Relaxed structures: R-3m Ba3V2O8(0001) on Pn-3m Cu2O(111)

1 cell of Ba3V2O8(0001) on 1 of Cu2O(111), with [2-1-10] along [10-1]; the film is strained by +4.3% and +4.3% in the plane and −2.5% along its normal. The learned potential PET-MAD placed the film on the substrate, for up to three pairs of terminations. DFT then relaxed up to 6 Å on each side of the interface, with the rest of the substrate held and the rest of the film rigid, and the same atoms of each slab alone.

The interface (9 Ba, 36 Cu, 42 O and 6 V atoms), relaxed in r2SCAN+rVV10:
93
Lattice="5.996 0 0 -2.998 5.1927 0 0 0 56" pbc="T T F"
O 2.999 1.243 7.38
Cu 1.519 0.443 8.034
Cu 2.973 2.923 8.046
Cu 4.487 0.474 8.05
Cu 0.066 2.376 8.263
O 2.997 4.707 8.536
O -0.016 3.453 9.825
Cu 3.002 4.97 10.375
Cu -0.008 5.177 10.403
Cu -1.496 2.603 10.491
Cu 1.473 2.617 10.497
O 2.985 1.713 11.011
O 0 0 12.209
Cu 0 1.731 12.821
Cu 2.998 1.731 12.821
Cu -1.499 4.327 12.821
Cu 1.499 4.327 12.821
O 0 3.462 13.433
O 2.998 1.731 14.657
Cu 1.499 0.865 15.269
Cu 4.497 0.865 15.269
Cu 0 3.462 15.269
Cu 2.998 3.462 15.269
O 0 0 15.881
O 0 3.462 17.105
Cu 0 0 17.717
Cu 2.998 0 17.717
Cu -1.499 2.596 17.717
Cu 1.499 2.596 17.717
O 2.998 1.731 18.329
O 0 0 19.553
Cu 0 1.731 20.165
Cu 2.998 1.731 20.165
Cu -1.499 4.327 20.165
Cu 1.499 4.327 20.165
O 0 3.462 20.777
O 2.998 1.731 22.001
Cu 1.499 0.865 22.613
Cu 4.497 0.865 22.613
Cu 0 3.462 22.613
Cu 2.998 3.462 22.613
O 0 0.001 23.231
O 0.001 3.484 24.422
Cu 1.573 2.629 24.975
Cu 4.429 2.627 24.984
Cu 2.997 0.022 25.087
Cu 2.997 5.06 25.075
O 2.999 1.734 25.781
Cu 0.016 1.79 26.716
O 2.994 5.102 26.937
Cu -1.448 4.184 27.299
Cu 1.441 4.182 27.292
Cu 2.969 1.748 27.676
O -0.003 3.258 27.852
O 2.962 1.729 29.54
Ba -0.044 1.293 29.636
O -1.678 4.111 30.301
O 1.617 4.103 30.367
V 2.977 3.138 30.636
O 0.027 1.316 32.11
Ba -0.058 4.996 32.203
O 3.034 2.599 32.257
V -0.016 1.367 33.789
O 4.673 0.383 34.326
O 1.485 0.723 34.324
O -0.215 2.985 34.323
Ba 2.98 3.094 34.929
Ba -0.019 4.826 36.441
O 4.478 2.009 37.044
O 1.294 2.339 37.045
O -2.825 4.934 37.047
V -0.017 1.364 37.6
O -0.02 4.824 38.995
Ba 2.981 3.096 39.144
O -0.018 1.364 39.295
V -0.018 4.825 40.69
O 2.783 1.254 41.244
O -1.323 3.844 41.246
O 1.485 4.185 41.245
Ba -0.018 1.363 41.85
Ba 2.979 3.095 43.361
O 1.48 0.279 43.965
O 4.292 0.608 43.966
O 0.173 3.203 43.968
V -0.017 4.826 44.498
O 3.001 3.075 45.886
Ba -0.027 1.375 46.144
O -0.013 4.82 46.198
V 2.983 3.093 47.584
O 1.76 2.02 48.132
O 2.656 4.689 48.124
O -1.476 2.578 48.15
Ba -0.014 4.83 48.617

The strained slab of R-3m Ba3V2O8(0001) alone (9 Ba, 24 O and 6 V atoms), relaxed in r2SCAN+rVV10:
39
Lattice="5.996 0 0 -2.998 5.1927 0 0 0 32" pbc="T T F"
Ba -0.04 1.375 6.534
O 2.667 1.529 6.872
O -1.476 3.631 7.035
O 1.763 4.191 7.082
V 2.981 3.074 7.555
O 0.025 1.291 8.941
Ba -0.041 4.951 9.006
O 2.999 2.868 9.242
V -0.006 1.353 10.642
O 4.684 0.371 11.178
O 1.495 0.712 11.176
O -0.205 2.973 11.175
Ba 2.991 3.083 11.781
Ba -0.009 4.814 13.293
O 4.489 1.998 13.896
O 1.304 2.327 13.897
O -2.815 4.922 13.899
V -0.007 1.352 14.453
O -0.009 4.812 15.847
Ba 2.991 3.085 15.996
O -0.008 1.353 16.148
V -0.007 4.814 17.542
O 2.793 1.242 18.096
O -1.312 3.833 18.098
O 1.495 4.173 18.097
Ba -0.007 1.352 18.702
Ba 2.989 3.083 20.213
O 1.491 0.267 20.817
O 4.303 0.596 20.818
O 0.183 3.191 20.82
V -0.007 4.814 21.35
O 3.011 3.064 22.738
Ba -0.016 1.364 22.996
O -0.003 4.808 23.05
V 2.994 3.081 24.436
O 1.771 2.009 24.984
O -1.466 2.567 25.002
O 2.666 4.677 24.976
Ba -0.004 4.819 25.47
